Relaxed structures from a DFT study of H2 adsorbed on Mo(110) precovered with 2.9 (CH3)3CN per nm²

They can include metastable forms and reference structures, such as a clean host or a free molecule. Learned potentials proposed many of the starting structures, and made any amorphous part.

A slab (C20H47Mo100N5), relaxed in rev-vdW-DF2 with the first 50 atoms held:
172
Lattice="13.6343 0 0 -4.5448 12.8545 0 0 0 27.5" pbc="T T F"
Mo 0 0 6
Mo 2.727 0 6
Mo 5.454 0 6
Mo 8.181 0 6
Mo 10.907 0 6
Mo -0.909 2.571 6
Mo 1.818 2.571 6
Mo 4.545 2.571 6
Mo 7.272 2.571 6
Mo 9.998 2.571 6
Mo -1.818 5.142 6
Mo 0.909 5.142 6
Mo 3.636 5.142 6
Mo 6.363 5.142 6
Mo 9.089 5.142 6
Mo -2.727 7.713 6
Mo 0 7.713 6
Mo 2.727 7.713 6
Mo 5.454 7.713 6
Mo 8.181 7.713 6
Mo -3.636 10.284 6
Mo -0.909 10.284 6
Mo 1.818 10.284 6
Mo 4.545 10.284 6
Mo 7.272 10.284 6
Mo 0.909 1.286 8.226
Mo 3.636 1.286 8.226
Mo 6.363 1.286 8.226
Mo 9.089 1.286 8.226
Mo 11.816 1.286 8.226
Mo 0 3.856 8.226
Mo 2.727 3.856 8.226
Mo 5.454 3.856 8.226
Mo 8.181 3.856 8.226
Mo 10.907 3.856 8.226
Mo -0.909 6.427 8.226
Mo 1.818 6.427 8.226
Mo 4.545 6.427 8.226
Mo 7.272 6.427 8.226
Mo 9.999 6.427 8.226
Mo -1.818 8.998 8.226
Mo 0.909 8.998 8.226
Mo 3.636 8.998 8.226
Mo 6.363 8.998 8.226
Mo 9.089 8.998 8.226
Mo -2.727 11.569 8.226
Mo 0 11.569 8.226
Mo 2.727 11.569 8.226
Mo 5.454 11.569 8.226
Mo 8.181 11.569 8.226
Mo 10.921 0.011 10.417
Mo 4.565 2.568 10.447
Mo 12.726 2.556 10.428
Mo 6.364 5.127 10.448
Mo 2.74 7.701 10.394
Mo -3.636 10.28 10.396
Mo 0.899 12.844 10.443
Mo 2.727 0.007 10.472
Mo 1.823 2.57 10.489
Mo 7.268 2.573 10.476
Mo 9.995 2.584 10.465
Mo -1.809 5.136 10.466
Mo 0.901 5.133 10.467
Mo 3.635 5.144 10.458
Mo 9.1 5.161 10.452
Mo 0.012 7.702 10.464
Mo 5.453 7.698 10.477
Mo 8.176 7.708 10.481
Mo 10.902 7.718 10.463
Mo -0.921 10.277 10.457
Mo 1.824 10.274 10.462
Mo 4.549 10.288 10.469
Mo 7.279 10.292 10.477
Mo -4.534 12.847 10.462
Mo 3.638 12.85 10.48
Mo 9.176 1.218 12.58
Mo 11.838 1.283 12.569
Mo 2.808 3.811 12.586
Mo 10.895 3.844 12.581
Mo 5.435 3.867 12.634
Mo 4.568 6.436 12.591
Mo 10.024 6.382 12.645
Mo 1.847 6.456 12.63
Mo -1.806 9.016 12.577
Mo 0.922 8.987 12.57
Mo 3.62 8.964 12.639
Mo 6.356 9.006 12.605
Mo 9.14 9.023 12.646
Mo -2.739 11.542 12.627
Mo 0.079 11.54 12.583
Mo 8.17 11.56 12.576
Mo 3.616 1.238 12.679
Mo 0.864 1.323 12.656
Mo 6.349 1.267 12.668
Mo 8.179 3.838 12.657
Mo 0.024 3.86 12.665
Mo -0.927 6.446 12.651
Mo 7.29 6.446 12.668
Mo 2.714 11.582 12.654
Mo 5.453 11.573 12.67
N 2.183 0.28 13.947
N 6.81 2.873 13.938
N 0.488 5.51 13.925
N 8.696 7.425 13.946
N 4.09 10.567 13.943
H 2.356 4.143 15.243
C 2.171 0.12 15.435
C 6.827 2.825 15.433
C 0.636 5.475 15.411
C 8.768 7.541 15.44
H 9.71 9.5 15.409
C 4.126 10.52 15.436
H -1.71 10.891 15.44
H 9.494 11.686 15.419
H -0.383 12.078 15.443
H 5.506 1.091 15.522
H 8.596 4.118 15.515
H 5.904 4.81 15.533
H 2.786 5.859 15.459
H 10.932 7.375 15.527
H 4.201 8.339 15.549
H 5.791 9.139 15.452
H 7.934 9.568 15.524
H 0.043 0.558 15.645
H 7.24 0.699 15.584
H 8.952 2.388 15.632
H -0.17 3.451 15.582
H 10.089 5.806 15.591
H 6.619 7.223 15.639
H 1.081 7.598 15.589
H 2.12 9.7 15.646
H 2.166 11.474 15.614
H 6.004 11.615 15.63
H 4.566 12.657 15.611
H 3.538 1.79 15.71
H 4.765 3.462 15.678
H -1.389 4.737 15.739
H -0.65 7.215 15.72
C 2.074 5.075 15.767
C -1.392 11.867 15.841
C 6.479 1.417 15.921
H 1.818 2.211 15.866
C 8.235 3.168 15.938
H 7.613 5.781 15.923
C 10.05 6.855 15.928
C 8.826 9.014 15.857
C 4.781 9.214 15.888
C -3.791 12.611 15.904
C 5.771 3.807 15.961
C -0.356 4.458 15.995
C 0.359 6.869 15.99
C 2.692 10.579 15.98
C 4.958 11.695 15.972
C 2.568 1.442 16.092
C 7.559 6.862 16.08
H 2.184 4.902 16.851
H -1.321 11.79 16.938
H 6.433 1.386 17.023
H 8.25 3.245 17.038
H 10.101 6.869 17.029
H 8.904 9.102 16.953
H 4.877 9.178 16.985
H -3.806 12.464 16.996
H 5.818 3.878 17.06
H -0.263 4.407 17.092
H 0.445 6.852 17.088
H 2.698 10.601 17.082
H 4.953 11.704 17.074
H 2.64 1.331 17.186
H 7.535 7.05 17.166
H 10.968 1.925 18.621
H 11.487 1.523 18.985

A slab (C20H47Mo100N5), relaxed in rev-vdW-DF2 with the first 50 atoms held:
172
Lattice="13.6343 0 0 -4.5448 12.8545 0 0 0 27.5" pbc="T T F"
Mo 0 0 6
Mo 2.727 0 6
Mo 5.454 0 6
Mo 8.181 0 6
Mo 10.907 0 6
Mo -0.909 2.571 6
Mo 1.818 2.571 6
Mo 4.545 2.571 6
Mo 7.272 2.571 6
Mo 9.998 2.571 6
Mo -1.818 5.142 6
Mo 0.909 5.142 6
Mo 3.636 5.142 6
Mo 6.363 5.142 6
Mo 9.089 5.142 6
Mo -2.727 7.713 6
Mo 0 7.713 6
Mo 2.727 7.713 6
Mo 5.454 7.713 6
Mo 8.181 7.713 6
Mo -3.636 10.284 6
Mo -0.909 10.284 6
Mo 1.818 10.284 6
Mo 4.545 10.284 6
Mo 7.272 10.284 6
Mo 0.909 1.286 8.226
Mo 3.636 1.286 8.226
Mo 6.363 1.286 8.226
Mo 9.089 1.286 8.226
Mo 11.816 1.286 8.226
Mo 0 3.856 8.226
Mo 2.727 3.856 8.226
Mo 5.454 3.856 8.226
Mo 8.181 3.856 8.226
Mo 10.907 3.856 8.226
Mo -0.909 6.427 8.226
Mo 1.818 6.427 8.226
Mo 4.545 6.427 8.226
Mo 7.272 6.427 8.226
Mo 9.999 6.427 8.226
Mo -1.818 8.998 8.226
Mo 0.909 8.998 8.226
Mo 3.636 8.998 8.226
Mo 6.363 8.998 8.226
Mo 9.089 8.998 8.226
Mo -2.727 11.569 8.226
Mo 0 11.569 8.226
Mo 2.727 11.569 8.226
Mo 5.454 11.569 8.226
Mo 8.181 11.569 8.226
Mo 5.47 0.007 10.428
Mo 10.909 0.012 10.398
Mo 1.788 2.558 10.443
Mo 7.25 2.562 10.425
Mo 0.912 5.141 10.445
Mo -2.72 7.714 10.381
Mo 2.733 7.692 10.444
Mo 5.45 7.737 10.437
Mo 13.626 -0.001 10.467
Mo -0.911 2.578 10.487
Mo 4.531 2.576 10.465
Mo 9.992 2.571 10.482
Mo -1.816 5.143 10.484
Mo 3.635 5.136 10.466
Mo 6.357 5.145 10.488
Mo 9.086 5.127 10.467
Mo 0.002 7.708 10.464
Mo 8.187 7.717 10.461
Mo -3.623 10.28 10.464
Mo -0.898 10.295 10.463
Mo 1.822 10.284 10.488
Mo 4.537 10.285 10.469
Mo 7.27 10.303 10.459
Mo -1.809 12.846 10.461
Mo 3.646 12.849 10.465
Mo 0.965 1.262 12.63
Mo 3.645 1.289 12.565
Mo 6.358 1.288 12.562
Mo 9.092 1.294 12.563
Mo 11.8 1.271 12.649
Mo 2.723 3.859 12.628
Mo -0.914 6.408 12.58
Mo 1.76 6.452 12.601
Mo 7.23 6.477 12.607
Mo 10.038 6.484 12.622
Mo 0.969 8.948 12.593
Mo 6.397 8.944 12.587
Mo -1.852 8.974 12.619
Mo 9.097 8.992 12.576
Mo 5.467 11.596 12.629
Mo 8.161 11.555 12.569
Mo -0.024 3.824 12.685
Mo 5.483 3.843 12.671
Mo 8.134 3.867 12.662
Mo 10.835 3.902 12.689
Mo 4.54 6.441 12.66
Mo 3.649 9.001 12.686
Mo 0.013 11.549 12.665
Mo -2.741 11.577 12.66
Mo 2.686 11.589 12.66
N -0.413 2.146 13.948
N 4.062 4.849 13.942
N 9.413 4.975 13.938
N -1.361 10.534 13.928
N 4.133 10.646 13.945
H 7.446 6.396 15.044
H 1.722 5.271 15.209
H 0.51 9.093 15.219
C -0.479 2.033 15.439
C 3.872 4.917 15.424
C 9.217 5.158 15.411
H 2.705 6.745 15.379
H 8.937 7.323 15.381
H -1.025 8.214 15.428
H 5.935 9.242 15.403
C -1.245 10.388 15.411
C 4.282 10.667 15.434
H 6.454 10.95 15.432
H 11.391 0.764 15.471
H 1.44 0.994 15.549
H 11.027 2.501 15.48
H 3.025 2.9 15.477
H 7.535 3.764 15.479
H 0.489 11.707 15.531
H 4.705 12.809 15.507
H 9.105 12.775 15.502
H -0.448 4.211 15.634
H -3.166 9.387 15.638
C 2.591 5.705 15.728
H 11.095 6.223 15.678
C 8.375 6.416 15.652
H 5.163 6.657 15.657
H 3.441 8.677 15.684
C -0.465 9.109 15.743
H 2.983 12.405 15.686
H 4.765 2.969 15.8
H 9.098 3.016 15.846
H 2.252 10.001 15.819
C 5.704 10.241 15.821
H -3.254 11.158 15.77
H -1.068 12.533 15.776
C 0.403 0.87 15.903
C 11.716 1.74 15.87
H 1.111 3.412 15.926
H 5.977 5.091 15.916
C 3.809 3.487 15.982
C 8.5 3.927 15.989
H 11.206 4.476 15.985
C -2.647 10.279 16.025
C -0.511 11.607 15.987
C 4.004 12.086 15.954
C 0.031 3.325 16.08
C 10.567 5.356 16.106
C 5.046 5.646 16.08
C 3.278 9.698 16.064
H 8.063 6.492 16.707
H 2.376 5.727 16.81
H -0.267 9.039 16.826
H 5.808 10.185 16.917
H 0.413 0.811 17.005
H 11.632 1.713 16.969
H 4.108 12.12 17.05
H 3.61 3.496 17.066
H 8.311 4.057 17.066
H -2.581 10.204 17.122
H -0.386 11.508 17.077
H -0.162 3.329 17.165
H 10.419 5.528 17.185
H 4.88 5.736 17.166
H 3.388 9.683 17.161
H -0.19 6.129 18.632
H -0.477 5.926 19.295
